Relaxed structures: Fm-3m CoSi2(111) on P21/c HfO2(10-1)

8 cells of CoSi2(111) on 3 of HfO2(10-1), with [1-21] along [101]; the film is strained by +3.3% and +3.1% in the plane and −1.8% along its normal. The learned potential PET-MAD placed the film on the substrate, for up to three pairs of terminations. DFT then relaxed up to 6 Å on each side of the interface, with the rest of the substrate held and the rest of the film rigid, and the same atoms of each slab alone.

The strained slab of Fm-3m CoSi2(111) alone (32 Co and 64 Si atoms), relaxed in r2SCAN+rVV10:
96
Lattice="0 6.7011 0 -15.5113 0 0 0 0 24" pbc="T T F"
Si -12.402 1.741 6.961
Si -8.524 1.741 6.96
Si -4.646 1.741 6.96
Si -0.768 1.741 6.96
Si -14.341 5.092 6.961
Si -10.463 5.092 6.96
Si -6.585 5.092 6.96
Si -2.707 5.092 6.96
Co -14.341 2.858 7.535
Co -10.463 2.858 7.535
Co -6.585 2.858 7.535
Co -2.707 2.858 7.535
Co -12.402 6.208 7.535
Co -8.524 6.208 7.535
Co -4.646 6.208 7.535
Co -0.768 6.208 7.535
Si -14.341 0.624 8.203
Si -10.463 0.624 8.203
Si -6.585 0.624 8.203
Si -2.707 0.624 8.203
Si -12.402 3.974 8.203
Si -8.524 3.974 8.203
Si -4.646 3.974 8.203
Si -0.769 3.974 8.203
Si -14.34 2.849 9.8
Si -10.463 2.849 9.8
Si -6.585 2.849 9.8
Si -2.707 2.849 9.8
Si -12.401 6.199 9.8
Si -8.524 6.199 9.8
Si -4.646 6.199 9.8
Si -0.768 6.199 9.8
Co -14.34 0.616 10.507
Co -10.463 0.616 10.507
Co -6.585 0.616 10.507
Co -2.707 0.616 10.507
Co -12.402 3.966 10.507
Co -8.524 3.966 10.507
Co -4.646 3.966 10.507
Co -0.768 3.966 10.507
Si -12.401 1.731 11.181
Si -8.524 1.731 11.181
Si -4.646 1.731 11.181
Si -0.768 1.731 11.181
Si -14.34 5.082 11.181
Si -10.462 5.082 11.181
Si -6.585 5.082 11.181
Si -2.707 5.082 11.181
Si -14.338 0.618 12.791
Si -10.46 0.618 12.791
Si -6.582 0.618 12.791
Si -2.704 0.618 12.791
Si -12.399 3.968 12.791
Si -8.521 3.968 12.791
Si -4.643 3.968 12.791
Si -0.766 3.968 12.791
Co -12.402 1.734 13.497
Co -8.525 1.734 13.497
Co -4.647 1.734 13.497
Co -0.769 1.734 13.497
Co -14.341 5.085 13.497
Co -10.463 5.085 13.497
Co -6.586 5.085 13.497
Co -2.708 5.085 13.497
Si -14.338 2.848 14.217
Si -10.46 2.848 14.217
Si -6.582 2.848 14.217
Si -2.704 2.848 14.217
Si -12.399 6.198 14.217
Si -8.521 6.198 14.217
Si -4.643 6.198 14.217
Si -0.765 6.198 14.217
Si -12.397 1.738 15.805
Si -8.519 1.738 15.805
Si -4.641 1.738 15.805
Si -0.763 1.738 15.805
Si -14.336 5.088 15.805
Si -10.458 5.088 15.805
Si -6.58 5.088 15.805
Si -2.702 5.088 15.805
Co -14.335 2.856 16.499
Co -10.458 2.856 16.499
Co -6.58 2.856 16.499
Co -2.702 2.856 16.499
Co -12.397 6.206 16.499
Co -8.519 6.206 16.499
Co -4.641 6.206 16.499
Co -0.763 6.206 16.499
Si -14.338 0.618 17.082
Si -10.46 0.618 17.082
Si -6.582 0.618 17.082
Si -2.704 0.618 17.082
Si -12.399 3.969 17.082
Si -8.521 3.969 17.082
Si -4.643 3.969 17.082
Si -0.765 3.969 17.082
